Relaxed structures from a DFT study of ZnEt2 adsorbed on bare β-Si3N4(0001)

They can include metastable forms and reference structures, such as a clean host or a free molecule. Learned potentials proposed many of the starting structures, and made any amorphous part.

A slab (C4H28N60Si45Zn), relaxed in r2SCAN+rVV10 with the first 60 atoms held:
138
Lattice="13.1581 0 0 -6.5791 11.3953 0 0 0 31" pbc="T T F"
H 10.907 0.976 5
H 6.859 1.361 5
H 1.971 1.461 5
H 4.328 4.775 5
H 0.28 5.159 5
H 8.55 5.26 5
H -2.251 8.573 5
H 6.859 8.957 5
H 1.971 9.058 5
H 4.546 1.866 5.36
H -0.657 2.727 5.36
H 9.268 3.005 5.359
H -2.033 5.664 5.36
H 5.922 6.525 5.36
H 2.689 6.803 5.359
H 4.546 9.463 5.36
H -0.657 10.323 5.36
H -3.89 10.602 5.359
N 8.772 0 6.197
Si 10.487 0.212 6.197
Si 7.731 1.379 6.197
Si 1.52 2.207 6.197
N -0.203 2.392 6.197
N 4.609 2.426 6.197
N 8.752 2.779 6.197
N 2.193 3.798 6.197
Si 3.908 4.011 6.197
Si 1.152 5.177 6.197
Si 8.099 6.006 6.197
N -1.97 6.225 6.197
N 6.376 6.191 6.197
N 2.173 6.577 6.197
N -4.386 7.597 6.197
Si -2.672 7.809 6.197
Si 7.731 8.975 6.197
Si 1.52 9.804 6.197
N -0.203 9.989 6.197
N 4.609 10.023 6.197
N -4.406 10.375 6.197
N 4.386 0 7.649
N 10.985 1.02 7.649
N 1.97 1.372 7.649
N 6.782 1.406 7.649
Si 5.059 1.591 7.649
Si -1.152 2.42 7.649
Si 9.251 3.586 7.649
N -2.193 3.799 7.649
N 4.406 4.818 7.649
N 0.203 5.205 7.649
N 8.549 5.171 7.649
Si -1.52 5.389 7.649
Si 5.427 6.218 7.649
Si 2.672 7.384 7.649
N 4.386 7.597 7.649
N -2.173 8.617 7.649
N 1.97 8.969 7.649
N 6.782 9.003 7.649
Si 5.059 9.188 7.649
Si -1.152 10.017 7.649
Si -3.908 11.183 7.649
N 8.757 0.005 9.11
Si 10.481 0.194 9.053
Si 7.734 1.413 9.077
Si 1.514 2.201 9.123
N -0.222 2.341 9.123
N 4.655 2.416 9.112
N 8.743 2.819 9.118
N 2.204 3.803 9.095
Si 3.923 3.987 9.068
Si 1.173 5.19 9.066
Si 8.067 5.995 9.075
N -1.933 6.204 9.119
N 6.346 6.156 9.114
N 2.147 6.628 9.115
N 8.771 7.581 9.11
Si -2.664 7.773 9.066
Si 7.746 8.987 9.076
Si 1.478 9.812 9.066
N -0.245 9.953 9.123
N 4.64 10.024 9.101
N -4.429 10.409 9.11
N 10.844 1.053 10.517
N 6.786 1.312 10.544
N 4.32 4.861 10.527
N 0.234 5.104 10.532
N 8.617 5.212 10.545
N -2.286 8.627 10.542
N 6.788 8.855 10.512
N 2.034 9.069 10.544
N 2.081 1.471 10.577
Si 5.038 1.579 10.642
Si 9.282 3.584 10.646
Si -1.485 5.358 10.637
Si 5.406 6.224 10.631
Si 2.65 7.424 10.635
N 4.368 7.617 10.617
Si 5.084 9.18 10.593
Si -1.203 9.996 10.64
Si -3.969 11.219 10.63
N -2.233 11.376 10.649
Si -1.121 2.348 10.651
N -2.148 3.758 10.652
Si 3.79 11.381 11.729
Si 7.915 1.459 11.792
Si 3.838 3.809 11.765
Si 1.385 5.295 11.757
Si 7.933 6.143 11.783
Si -2.704 7.545 11.771
Si 1.283 9.928 11.793
Si 7.812 9.002 11.877
N -0.163 1.995 12.02
N 4.656 2.454 12.022
N 8.766 2.79 12.043
N -1.911 6.184 12.039
N 6.35 6.198 12.03
N 2.108 6.698 12.041
N 4.752 10.111 11.986
N -4.714 10.495 11.976
Si 1.539 2.162 12.123
N -0.291 9.934 12.057
N 2.174 3.863 12.174
N -4.365 7.586 12.23
N 2.148 11.371 12.259
Zn 13.068 0.148 12.815
H 6.562 8.79 13.09
H 3.985 0.494 13.579
C 2.162 1.649 13.85
C 3.124 0.529 14.246
H 2.619 2.589 14.17
C 6.814 9.095 14.197
H -3.931 10.948 14.225
H 7.872 8.91 14.381
H 1.25 1.583 14.459
C 6.371 10.492 14.496
H 6.239 8.267 14.625
H 5.34 10.503 14.847
H 3.491 0.715 15.259
H -6.143 10.923 15.263

A slab (C4H28N60Si45Zn), relaxed in r2SCAN+rVV10 with the first 60 atoms held:
138
Lattice="13.1581 0 0 -6.5791 11.3953 0 0 0 31" pbc="T T F"
H 10.907 0.976 5
H 6.859 1.361 5
H 1.971 1.461 5
H 4.328 4.775 5
H 0.28 5.159 5
H 8.55 5.26 5
H -2.251 8.573 5
H 6.859 8.957 5
H 1.971 9.058 5
H 4.546 1.866 5.36
H -0.657 2.727 5.36
H 9.268 3.005 5.359
H -2.033 5.664 5.36
H 5.922 6.525 5.36
H 2.689 6.803 5.359
H 4.546 9.463 5.36
H -0.657 10.323 5.36
H -3.89 10.602 5.359
N 8.772 0 6.197
Si 10.487 0.212 6.197
Si 7.731 1.379 6.197
Si 1.52 2.207 6.197
N -0.203 2.392 6.197
N 4.609 2.426 6.197
N 8.752 2.779 6.197
N 2.193 3.798 6.197
Si 3.908 4.011 6.197
Si 1.152 5.177 6.197
Si 8.099 6.006 6.197
N -1.97 6.225 6.197
N 6.376 6.191 6.197
N 2.173 6.577 6.197
N -4.386 7.597 6.197
Si -2.672 7.809 6.197
Si 7.731 8.975 6.197
Si 1.52 9.804 6.197
N -0.203 9.989 6.197
N 4.609 10.023 6.197
N -4.406 10.375 6.197
N 4.386 0 7.649
N 10.985 1.02 7.649
N 1.97 1.372 7.649
N 6.782 1.406 7.649
Si 5.059 1.591 7.649
Si -1.152 2.42 7.649
Si 9.251 3.586 7.649
N -2.193 3.799 7.649
N 4.406 4.818 7.649
N 0.203 5.205 7.649
N 8.549 5.171 7.649
Si -1.52 5.389 7.649
Si 5.427 6.218 7.649
Si 2.672 7.384 7.649
N 4.386 7.597 7.649
N -2.173 8.617 7.649
N 1.97 8.969 7.649
N 6.782 9.003 7.649
Si 5.059 9.188 7.649
Si -1.152 10.017 7.649
Si -3.908 11.183 7.649
N 8.776 0.002 9.124
Si 10.506 0.182 9.073
Si 7.747 1.406 9.071
Si 1.49 2.208 9.071
N -0.232 2.361 9.113
N 4.654 2.417 9.115
N 8.74 2.82 9.112
N 2.19 3.797 9.117
Si 3.921 3.982 9.07
Si 1.168 5.205 9.08
Si 8.078 6.019 9.067
N -1.938 6.222 9.107
N 6.351 6.155 9.109
N 2.158 6.62 9.115
N -4.381 7.609 9.116
Si -2.649 7.807 9.122
Si 7.748 9.003 9.07
Si 1.488 9.806 9.07
N -0.23 9.963 9.109
N 4.653 10.012 9.115
N -4.419 10.42 9.114
N 10.922 1.025 10.547
N 6.825 1.345 10.547
N 2.011 1.438 10.547
N 4.315 4.83 10.537
N 0.225 5.137 10.55
N 8.618 5.247 10.533
N 6.813 8.923 10.537
N 2.034 9.037 10.539
N 4.385 0.003 10.592
Si 5.088 1.577 10.637
Si -1.17 2.41 10.629
Si 9.239 3.619 10.629
N 10.96 3.791 10.583
Si -1.522 5.369 10.573
Si 5.412 6.196 10.633
Si 2.676 7.407 10.633
N 4.389 7.589 10.593
N -2.209 8.601 10.601
Si 5.088 9.167 10.634
Si -1.172 10.003 10.631
Si -3.911 11.204 10.638
Si 7.969 1.476 11.791
Si 1.337 2.368 11.788
Si 3.88 3.771 11.781
Si 7.913 6.185 11.761
Si -5.195 9.041 11.78
Si 1.371 9.984 11.774
Si 3.899 11.37 11.796
Si 1.339 5.265 11.851
N -0.247 2.427 12.046
N 4.653 2.395 12.043
N 8.772 2.838 12.045
N 6.334 6.133 12.03
N -1.95 6.202 11.998
N 2.175 6.626 12.04
N 4.649 9.98 12.044
N -0.203 10.066 12.011
N -4.423 10.423 12.033
Si -2.599 7.778 12.101
N 2.207 3.797 12.247
N 8.762 7.589 12.224
N 8.806 0.021 12.264
Zn -0.853 5.662 13.367
C -2.096 8.536 13.725
H -1.004 8.557 13.777
H -2.405 9.583 13.752
H 1.13 4.469 14.524
H 1.697 6.958 14.609
C 0.394 5.23 14.776
H -2.426 6.707 14.925
H -3.78 7.815 14.921
C -2.69 7.776 14.918
C 1.036 6.491 15.342
H -0.301 4.758 15.484
H 0.292 7.229 15.65
H -2.334 8.187 15.864
H 1.637 6.248 16.223

A slab (C4H28N60Si45Zn), relaxed in r2SCAN+rVV10 with the first 60 atoms held:
138
Lattice="13.1581 0 0 -6.5791 11.3953 0 0 0 31" pbc="T T F"
H 10.907 0.976 5
H 6.859 1.361 5
H 1.971 1.461 5
H 4.328 4.775 5
H 0.28 5.159 5
H 8.55 5.26 5
H -2.251 8.573 5
H 6.859 8.957 5
H 1.971 9.058 5
H 4.546 1.866 5.36
H -0.657 2.727 5.36
H 9.268 3.005 5.359
H -2.033 5.664 5.36
H 5.922 6.525 5.36
H 2.689 6.803 5.359
H 4.546 9.463 5.36
H -0.657 10.323 5.36
H -3.89 10.602 5.359
N 8.772 0 6.197
Si 10.487 0.212 6.197
Si 7.731 1.379 6.197
Si 1.52 2.207 6.197
N -0.203 2.392 6.197
N 4.609 2.426 6.197
N 8.752 2.779 6.197
N 2.193 3.798 6.197
Si 3.908 4.011 6.197
Si 1.152 5.177 6.197
Si 8.099 6.006 6.197
N -1.97 6.225 6.197
N 6.376 6.191 6.197
N 2.173 6.577 6.197
N -4.386 7.597 6.197
Si -2.672 7.809 6.197
Si 7.731 8.975 6.197
Si 1.52 9.804 6.197
N -0.203 9.989 6.197
N 4.609 10.023 6.197
N -4.406 10.375 6.197
N 4.386 0 7.649
N 10.985 1.02 7.649
N 1.97 1.372 7.649
N 6.782 1.406 7.649
Si 5.059 1.591 7.649
Si -1.152 2.42 7.649
Si 9.251 3.586 7.649
N -2.193 3.799 7.649
N 4.406 4.818 7.649
N 0.203 5.205 7.649
N 8.549 5.171 7.649
Si -1.52 5.389 7.649
Si 5.427 6.218 7.649
Si 2.672 7.384 7.649
N 4.386 7.597 7.649
N -2.173 8.617 7.649
N 1.97 8.969 7.649
N 6.782 9.003 7.649
Si 5.059 9.188 7.649
Si -1.152 10.017 7.649
Si -3.908 11.183 7.649
N 8.759 0.005 9.124
Si 10.489 0.195 9.072
Si 7.727 1.425 9.138
Si 1.483 2.204 9.073
N -0.231 2.36 9.11
N 4.637 2.41 9.108
N 8.74 2.822 9.107
N 2.191 3.795 9.124
Si 3.92 3.981 9.07
Si 1.169 5.205 9.072
Si 8.066 6.002 9.073
N -1.923 6.221 9.109
N 6.341 6.162 9.116
N 2.158 6.624 9.117
N -4.389 7.6 9.115
Si -2.664 7.773 9.062
Si 7.743 9.002 9.073
Si 1.5 9.818 9.063
N -0.231 9.952 9.112
N 4.643 10.016 9.109
N -4.418 10.418 9.117
N 10.902 1.041 10.529
N 4.311 4.838 10.54
N 0.237 5.14 10.539
N 8.618 5.24 10.529
N -2.255 8.61 10.545
N 6.812 8.93 10.547
N 1.972 9.036 10.548
N 1.994 1.427 10.555
N 6.806 1.367 10.612
Si 5.091 1.588 10.625
Si -1.182 2.41 10.629
Si 9.26 3.587 10.638
N -2.18 3.806 10.562
Si -1.495 5.37 10.625
Si 5.397 6.215 10.635
Si 2.661 7.419 10.641
N 4.376 7.611 10.599
Si 5.074 9.195 10.639
Si -1.195 9.989 10.57
Si -3.925 11.206 10.64
N -2.197 11.383 10.629
Si 10.421 0.003 11.779
Si 1.313 2.373 11.793
Si 3.822 3.797 11.781
Si 1.351 5.29 11.8
Si 7.905 6.094 11.797
Si -2.73 7.532 11.777
Si -5.205 9.029 11.792
Si 1.388 10.029 11.779
N -0.265 2.387 12.043
N 4.51 2.374 12
N 8.76 2.87 12.025
N -1.91 6.187 12.043
N 6.323 6.161 12.038
N -0.242 9.958 12.021
N 4.64 10.027 12.026
N -4.359 10.372 12.044
Si 7.748 1.592 12.126
N 2.168 6.643 12.051
N 8.776 0.032 12.248
N 2.156 3.824 12.266
N 8.76 7.558 12.253
Zn -1.353 10.518 13.452
H 5.725 1.275 13.559
C 6.78 1.516 13.734
H 6.35 3.639 13.907
H 7.228 0.729 14.355
C 6.809 2.845 14.499
H 7.835 3.149 14.707
H -4.005 9.275 14.66
H 3.519 0.206 14.814
C -2.431 10.73 15.022
H 6.268 2.766 15.444
C -3.286 9.535 15.438
H -2.684 8.647 15.643
H -1.749 11.022 15.828
H -3.857 9.755 16.345

A slab (C4H28N60Si45Zn), relaxed in r2SCAN+rVV10 with the first 60 atoms held:
138
Lattice="13.1581 0 0 -6.5791 11.3953 0 0 0 31" pbc="T T F"
H 10.907 0.976 5
H 6.859 1.361 5
H 1.971 1.461 5
H 4.328 4.775 5
H 0.28 5.159 5
H 8.55 5.26 5
H -2.251 8.573 5
H 6.859 8.957 5
H 1.971 9.058 5
H 4.546 1.866 5.36
H -0.657 2.727 5.36
H 9.268 3.005 5.359
H -2.033 5.664 5.36
H 5.922 6.525 5.36
H 2.689 6.803 5.359
H 4.546 9.463 5.36
H -0.657 10.323 5.36
H -3.89 10.602 5.359
N 8.772 0 6.197
Si 10.487 0.212 6.197
Si 7.731 1.379 6.197
Si 1.52 2.207 6.197
N -0.203 2.392 6.197
N 4.609 2.426 6.197
N 8.752 2.779 6.197
N 2.193 3.798 6.197
Si 3.908 4.011 6.197
Si 1.152 5.177 6.197
Si 8.099 6.006 6.197
N -1.97 6.225 6.197
N 6.376 6.191 6.197
N 2.173 6.577 6.197
N -4.386 7.597 6.197
Si -2.672 7.809 6.197
Si 7.731 8.975 6.197
Si 1.52 9.804 6.197
N -0.203 9.989 6.197
N 4.609 10.023 6.197
N -4.406 10.375 6.197
N 4.386 0 7.649
N 10.985 1.02 7.649
N 1.97 1.372 7.649
N 6.782 1.406 7.649
Si 5.059 1.591 7.649
Si -1.152 2.42 7.649
Si 9.251 3.586 7.649
N -2.193 3.799 7.649
N 4.406 4.818 7.649
N 0.203 5.205 7.649
N 8.549 5.171 7.649
Si -1.52 5.389 7.649
Si 5.427 6.218 7.649
Si 2.672 7.384 7.649
N 4.386 7.597 7.649
N -2.173 8.617 7.649
N 1.97 8.969 7.649
N 6.782 9.003 7.649
Si 5.059 9.188 7.649
Si -1.152 10.017 7.649
Si -3.908 11.183 7.649
N 8.759 0.005 9.124
Si 10.489 0.195 9.072
Si 7.727 1.425 9.138
Si 1.483 2.204 9.073
N -0.232 2.361 9.11
N 4.637 2.41 9.108
N 8.739 2.823 9.108
N 2.191 3.795 9.124
Si 3.92 3.981 9.07
Si 1.169 5.205 9.072
Si 8.066 6.002 9.074
N -1.923 6.221 9.109
N 6.342 6.162 9.116
N 2.158 6.624 9.117
N -4.389 7.6 9.115
Si -2.664 7.773 9.062
Si 7.743 9.002 9.073
Si 1.501 9.818 9.063
N -0.23 9.953 9.111
N 4.643 10.016 9.109
N -4.419 10.418 9.117
N 10.903 1.041 10.53
N 4.312 4.838 10.54
N 0.237 5.139 10.539
N 8.618 5.24 10.53
N -2.254 8.611 10.545
N 6.813 8.929 10.547
N 1.973 9.036 10.547
N 1.995 1.428 10.554
N 6.805 1.365 10.612
Si 5.091 1.587 10.625
Si -1.182 2.41 10.629
Si 9.258 3.586 10.64
N -2.182 3.806 10.564
Si -1.496 5.371 10.626
Si 5.397 6.215 10.635
Si 2.661 7.418 10.641
N 4.377 7.611 10.599
Si 5.075 9.195 10.639
Si -1.194 9.99 10.567
Si -3.926 11.206 10.639
N -2.198 11.382 10.63
Si 10.422 0.003 11.779
Si 1.313 2.372 11.793
Si 3.822 3.796 11.781
Si 1.35 5.29 11.8
Si 7.906 6.097 11.798
Si -2.729 7.535 11.778
Si -5.205 9.031 11.794
Si 1.389 10.028 11.778
N -0.265 2.387 12.043
N 4.511 2.374 12
N 8.756 2.868 12.026
N -1.911 6.188 12.043
N 6.324 6.162 12.038
N -0.24 9.959 12.017
N 4.641 10.026 12.026
N -4.362 10.376 12.043
Si 7.746 1.588 12.127
N 2.168 6.643 12.05
N 8.777 0.031 12.248
N 2.155 3.824 12.266
N 8.761 7.561 12.256
Zn -1.38 10.502 13.433
H 5.722 1.258 13.56
C 6.776 1.503 13.735
H 6.345 3.625 13.911
H 7.228 0.715 14.353
C 6.806 2.831 14.501
H 3.331 0.021 14.702
H 7.833 3.136 14.706
H -3.099 9.711 15.049
C -2.525 10.638 14.963
H 6.268 2.755 15.449
H 5.345 0.497 16.197
C -1.8 10.961 16.268
H -1.097 10.175 16.552
H -2.507 11.074 17.095

A slab (C4H28N60Si45Zn), relaxed in r2SCAN+rVV10 with the first 60 atoms held:
138
Lattice="13.1581 0 0 -6.5791 11.3953 0 0 0 31" pbc="T T F"
H 10.907 0.976 5
H 6.859 1.361 5
H 1.971 1.461 5
H 4.328 4.775 5
H 0.28 5.159 5
H 8.55 5.26 5
H -2.251 8.573 5
H 6.859 8.957 5
H 1.971 9.058 5
H 4.546 1.866 5.36
H -0.657 2.727 5.36
H 9.268 3.005 5.359
H -2.033 5.664 5.36
H 5.922 6.525 5.36
H 2.689 6.803 5.359
H 4.546 9.463 5.36
H -0.657 10.323 5.36
H -3.89 10.602 5.359
N 8.772 0 6.197
Si 10.487 0.212 6.197
Si 7.731 1.379 6.197
Si 1.52 2.207 6.197
N -0.203 2.392 6.197
N 4.609 2.426 6.197
N 8.752 2.779 6.197
N 2.193 3.798 6.197
Si 3.908 4.011 6.197
Si 1.152 5.177 6.197
Si 8.099 6.006 6.197
N -1.97 6.225 6.197
N 6.376 6.191 6.197
N 2.173 6.577 6.197
N -4.386 7.597 6.197
Si -2.672 7.809 6.197
Si 7.731 8.975 6.197
Si 1.52 9.804 6.197
N -0.203 9.989 6.197
N 4.609 10.023 6.197
N -4.406 10.375 6.197
N 4.386 0 7.649
N 10.985 1.02 7.649
N 1.97 1.372 7.649
N 6.782 1.406 7.649
Si 5.059 1.591 7.649
Si -1.152 2.42 7.649
Si 9.251 3.586 7.649
N -2.193 3.799 7.649
N 4.406 4.818 7.649
N 0.203 5.205 7.649
N 8.549 5.171 7.649
Si -1.52 5.389 7.649
Si 5.427 6.218 7.649
Si 2.672 7.384 7.649
N 4.386 7.597 7.649
N -2.173 8.617 7.649
N 1.97 8.969 7.649
N 6.782 9.003 7.649
Si 5.059 9.188 7.649
Si -1.152 10.017 7.649
Si -3.908 11.183 7.649
N 8.771 0.001 9.117
Si 10.503 0.188 9.073
Si 7.746 1.406 9.073
Si 1.487 2.201 9.091
N -0.234 2.358 9.114
N 4.657 2.415 9.116
N 8.736 2.823 9.114
N 2.196 3.794 9.116
Si 3.921 3.981 9.071
Si 1.17 5.198 9.07
Si 8.066 6.005 9.073
N -1.927 6.214 9.114
N 6.344 6.157 9.115
N 2.159 6.62 9.113
N -4.385 7.595 9.12
Si -2.654 7.779 9.072
Si 7.748 9 9.069
Si 1.489 9.805 9.072
N -0.234 9.951 9.115
N 4.655 10.015 9.116
N -4.417 10.413 9.111
N 10.895 1.037 10.542
N 4.323 4.826 10.544
N 0.236 5.125 10.537
N 8.598 5.236 10.545
N -2.254 8.619 10.548
N 6.817 8.918 10.542
N 2.025 9.042 10.546
N 6.817 1.328 10.55
N 2.011 1.426 10.559
Si 5.081 1.577 10.639
Si -1.16 2.412 10.644
Si 9.255 3.611 10.635
N -2.193 3.798 10.588
Si -1.492 5.372 10.634
Si 5.401 6.203 10.637
Si 2.667 7.41 10.637
N 4.384 7.598 10.595
Si 5.083 9.175 10.637
Si -1.173 9.998 10.637
Si -3.906 11.207 10.627
N -2.19 11.391 10.592
Si 7.963 1.469 11.79
Si 3.852 3.77 11.784
Si 1.381 5.255 11.778
Si 7.906 6.144 11.793
Si -2.704 7.557 11.79
Si -5.193 9.041 11.779
Si 1.333 9.959 11.791
Si 3.88 11.374 11.787
Si 1.353 2.276 11.898
N -0.249 2.346 12.04
N 4.633 2.394 12.042
N 8.763 2.831 12.044
N -1.927 6.183 12.045
N 6.327 6.175 12.043
N 2.169 6.626 12.037
N -0.247 9.974 12.044
N 4.66 10 12.044
N -4.373 10.39 12.029
N 2.184 3.801 12.241
N 8.779 0.001 12.26
N 8.775 7.58 12.262
H 2.304 1.472 13.164
H 0.886 0.585 13.861
C 1.766 1.157 14.145
H 2.555 0.456 14.432
H 0.745 2.96 14.718
C 1.52 2.288 15.1
H 2.427 2.879 15.255
Zn 0.893 1.653 16.823
H 11.598 0.003 17.846
H 11.313 1.663 18.34
C 0.245 1.038 18.526
C 11.894 0.767 18.567
H 0.798 0.131 18.791
H 0.516 1.781 19.282
H 11.575 0.418 19.554

A slab (C4H28N60Si45Zn), relaxed in r2SCAN+rVV10 with the first 60 atoms held:
138
Lattice="13.1581 0 0 -6.5791 11.3953 0 0 0 31" pbc="T T F"
H 10.907 0.976 5
H 6.859 1.361 5
H 1.971 1.461 5
H 4.328 4.775 5
H 0.28 5.159 5
H 8.55 5.26 5
H -2.251 8.573 5
H 6.859 8.957 5
H 1.971 9.058 5
H 4.546 1.866 5.36
H -0.657 2.727 5.36
H 9.268 3.005 5.359
H -2.033 5.664 5.36
H 5.922 6.525 5.36
H 2.689 6.803 5.359
H 4.546 9.463 5.36
H -0.657 10.323 5.36
H -3.89 10.602 5.359
N 8.772 0 6.197
Si 10.487 0.212 6.197
Si 7.731 1.379 6.197
Si 1.52 2.207 6.197
N -0.203 2.392 6.197
N 4.609 2.426 6.197
N 8.752 2.779 6.197
N 2.193 3.798 6.197
Si 3.908 4.011 6.197
Si 1.152 5.177 6.197
Si 8.099 6.006 6.197
N -1.97 6.225 6.197
N 6.376 6.191 6.197
N 2.173 6.577 6.197
N -4.386 7.597 6.197
Si -2.672 7.809 6.197
Si 7.731 8.975 6.197
Si 1.52 9.804 6.197
N -0.203 9.989 6.197
N 4.609 10.023 6.197
N -4.406 10.375 6.197
N 4.386 0 7.649
N 10.985 1.02 7.649
N 1.97 1.372 7.649
N 6.782 1.406 7.649
Si 5.059 1.591 7.649
Si -1.152 2.42 7.649
Si 9.251 3.586 7.649
N -2.193 3.799 7.649
N 4.406 4.818 7.649
N 0.203 5.205 7.649
N 8.549 5.171 7.649
Si -1.52 5.389 7.649
Si 5.427 6.218 7.649
Si 2.672 7.384 7.649
N 4.386 7.597 7.649
N -2.173 8.617 7.649
N 1.97 8.969 7.649
N 6.782 9.003 7.649
Si 5.059 9.188 7.649
Si -1.152 10.017 7.649
Si -3.908 11.183 7.649
Si 10.507 0.186 9.073
Si 7.756 1.409 9.064
Si 1.488 2.218 9.115
N -0.233 2.367 9.103
N 4.65 2.415 9.107
N 8.728 2.83 9.113
N 2.212 3.803 9.118
Si 3.936 4.004 9.139
Si 1.175 5.193 9.069
Si 8.059 5.998 9.073
N -1.927 6.214 9.112
N 6.345 6.172 9.116
N 2.172 6.617 9.11
N 8.774 7.59 9.131
Si -2.651 7.769 9.066
Si 7.739 8.975 9.068
Si 1.5 9.803 9.073
N -0.229 9.963 9.111
N 4.664 10.012 9.122
N -4.406 10.373 9.077
N 2.192 11.394 9.114
N 10.877 1.049 10.525
N 6.817 1.343 10.54
N 0.237 5.121 10.521
N 8.609 5.248 10.545
N -2.227 8.615 10.54
Si -3.951 11.222 10.502
N 1.957 1.391 10.571
Si 5.092 1.601 10.578
Si -1.156 2.419 10.637
Si 9.259 3.621 10.632
N 10.957 3.802 10.568
N 4.43 4.737 10.642
Si -1.474 5.357 10.626
Si 2.67 7.393 10.646
N 4.397 7.598 10.602
N 2.009 9.036 10.556
N 6.866 9.017 10.583
Si -1.153 9.983 10.616
N -2.2 11.386 10.605
Si 5.406 6.185 10.655
Si 5.093 9.18 10.655
Si 10.48 0.011 11.794
Si 7.967 1.482 11.785
Si 1.413 5.182 11.756
Si 7.967 6.2 11.785
Si -2.641 7.556 11.794
Si -5.122 9.084 11.806
Si 1.34 9.976 11.793
N -0.29 2.316 12.024
N 4.553 2.268 12.038
N 8.748 2.851 12.042
N -1.917 6.16 12.047
N 6.399 6.335 12.014
N 2.152 6.591 12.012
N -0.253 10.024 12.044
N 4.649 10.012 12.049
N -4.238 10.439 12.026
Si 1.338 2.194 12.066
Si 3.957 3.887 12.149
N 2.175 3.748 12.183
N 8.783 0.017 12.257
N -4.311 7.634 12.277
Zn 3.671 0.639 12.661
H 4.626 5.773 13.576
H 6.596 4.108 13.696
C 4.497 4.702 13.736
H 1.038 0.466 13.78
C 1.691 1.339 13.78
H 2.655 0.936 14.202
C 5.745 4.094 14.379
H 3.643 4.606 14.417
H 0.262 2.743 14.578
H 5.581 3.052 14.663
C 1.245 2.355 14.845
H 1.935 3.194 14.914
H 6.03 4.642 15.28
H 1.177 1.881 15.825

A slab (C4H28N60Si45Zn), relaxed in r2SCAN+rVV10 with the first 60 atoms held:
138
Lattice="13.1581 0 0 -6.5791 11.3953 0 0 0 31" pbc="T T F"
H 10.907 0.976 5
H 6.859 1.361 5
H 1.971 1.461 5
H 4.328 4.775 5
H 0.28 5.159 5
H 8.55 5.26 5
H -2.251 8.573 5
H 6.859 8.957 5
H 1.971 9.058 5
H 4.546 1.866 5.36
H -0.657 2.727 5.36
H 9.268 3.005 5.359
H -2.033 5.664 5.36
H 5.922 6.525 5.36
H 2.689 6.803 5.359
H 4.546 9.463 5.36
H -0.657 10.323 5.36
H -3.89 10.602 5.359
N 8.772 0 6.197
Si 10.487 0.212 6.197
Si 7.731 1.379 6.197
Si 1.52 2.207 6.197
N -0.203 2.392 6.197
N 4.609 2.426 6.197
N 8.752 2.779 6.197
N 2.193 3.798 6.197
Si 3.908 4.011 6.197
Si 1.152 5.177 6.197
Si 8.099 6.006 6.197
N -1.97 6.225 6.197
N 6.376 6.191 6.197
N 2.173 6.577 6.197
N -4.386 7.597 6.197
Si -2.672 7.809 6.197
Si 7.731 8.975 6.197
Si 1.52 9.804 6.197
N -0.203 9.989 6.197
N 4.609 10.023 6.197
N -4.406 10.375 6.197
N 4.386 0 7.649
N 10.985 1.02 7.649
N 1.97 1.372 7.649
N 6.782 1.406 7.649
Si 5.059 1.591 7.649
Si -1.152 2.42 7.649
Si 9.251 3.586 7.649
N -2.193 3.799 7.649
N 4.406 4.818 7.649
N 0.203 5.205 7.649
N 8.549 5.171 7.649
Si -1.52 5.389 7.649
Si 5.427 6.218 7.649
Si 2.672 7.384 7.649
N 4.386 7.597 7.649
N -2.173 8.617 7.649
N 1.97 8.969 7.649
N 6.782 9.003 7.649
Si 5.059 9.188 7.649
Si -1.152 10.017 7.649
Si -3.908 11.183 7.649
Si 10.503 0.186 9.076
Si 7.76 1.389 9.062
Si 1.481 2.203 9.086
N -0.237 2.351 9.119
N 4.643 2.417 9.104
N 8.742 2.814 9.106
N 2.194 3.793 9.123
Si 3.917 3.988 9.07
Si 1.171 5.205 9.071
Si 8.064 6.003 9.072
N -1.925 6.208 9.116
N 6.343 6.163 9.115
N 2.16 6.619 9.112
N -4.384 7.595 9.121
Si -2.653 7.771 9.065
Si 7.744 8.994 9.069
Si 1.499 9.782 9.135
N -0.229 9.965 9.104
N 4.653 10.011 9.115
N -4.412 10.406 9.105
N 2.201 11.38 9.119
N 10.891 1.03 10.549
N 6.817 1.328 10.52
N 4.343 4.809 10.544
N 0.237 5.107 10.537
N 8.605 5.235 10.537
N -2.234 8.618 10.532
N 6.817 8.929 10.546
N 4.383 0.01 10.629
N 2.008 1.411 10.552
Si 5.105 1.603 10.601
Si 9.251 3.603 10.632
N 10.968 3.788 10.601
Si -1.488 5.359 10.635
Si 5.392 6.213 10.636
N 4.372 7.605 10.591
N 1.897 9.002 10.64
Si 5.073 9.183 10.643
Si -1.163 10.007 10.574
Si -3.918 11.198 10.607
Si -1.168 2.391 10.653
Si 2.645 7.419 10.65
Si 7.979 1.453 11.757
Si 3.875 3.76 11.789
Si 1.39 5.199 11.774
Si 7.908 6.128 11.791
Si -2.697 7.553 11.775
Si -5.191 9.02 11.779
Si 3.82 11.361 11.786
Si 1.361 2.266 11.883
N -0.233 2.351 12.05
N 4.676 2.387 12.028
N 8.721 2.847 12.03
N -1.912 6.187 12.041
N 6.329 6.189 12.037
N 2.245 6.522 12.016
N 4.657 10.015 12.035
N -0.326 10.074 12.044
N -4.316 10.346 12.011
N 8.743 0.009 12.233
Si 1.355 9.765 12.154
N 2.208 3.752 12.256
N 8.784 7.565 12.255
Zn -1.638 11.039 13.087
H 2.485 1.345 13.18
H 1.281 7.992 13.805
H 2.869 8.719 13.767
C 1.801 8.95 13.754
H 1.804 0.176 14.298
C 2.543 0.971 14.25
C 3.961 0.495 14.534
H 4.586 1.338 14.835
H 2.23 1.813 14.872
C 1.418 9.835 14.947
H 1.96 10.783 14.943
H 0.347 10.068 14.954
H -2.663 11.202 15.385
H 1.638 9.333 15.891

The free adsorbate (C4H10Zn), relaxed in r2SCAN+rVV10:
15
C4H10Zn
Zn 0.323 0.365 0.254
C 1.272 -0.135 -2.468
C 0.961 0.98 -1.461
H 1.627 0.265 -3.423
H 2.044 -0.813 -2.099
H 0.392 -0.744 -2.685
H 0.214 1.663 -1.88
H 1.854 1.592 -1.295
C -1.835 -0.506 2.024
C -0.323 -0.256 1.964
H -2.152 -1.26 1.3
H -2.152 -0.857 3.011
H -2.406 0.4 1.81
H -0.036 0.478 2.725
H 0.217 -1.173 2.223
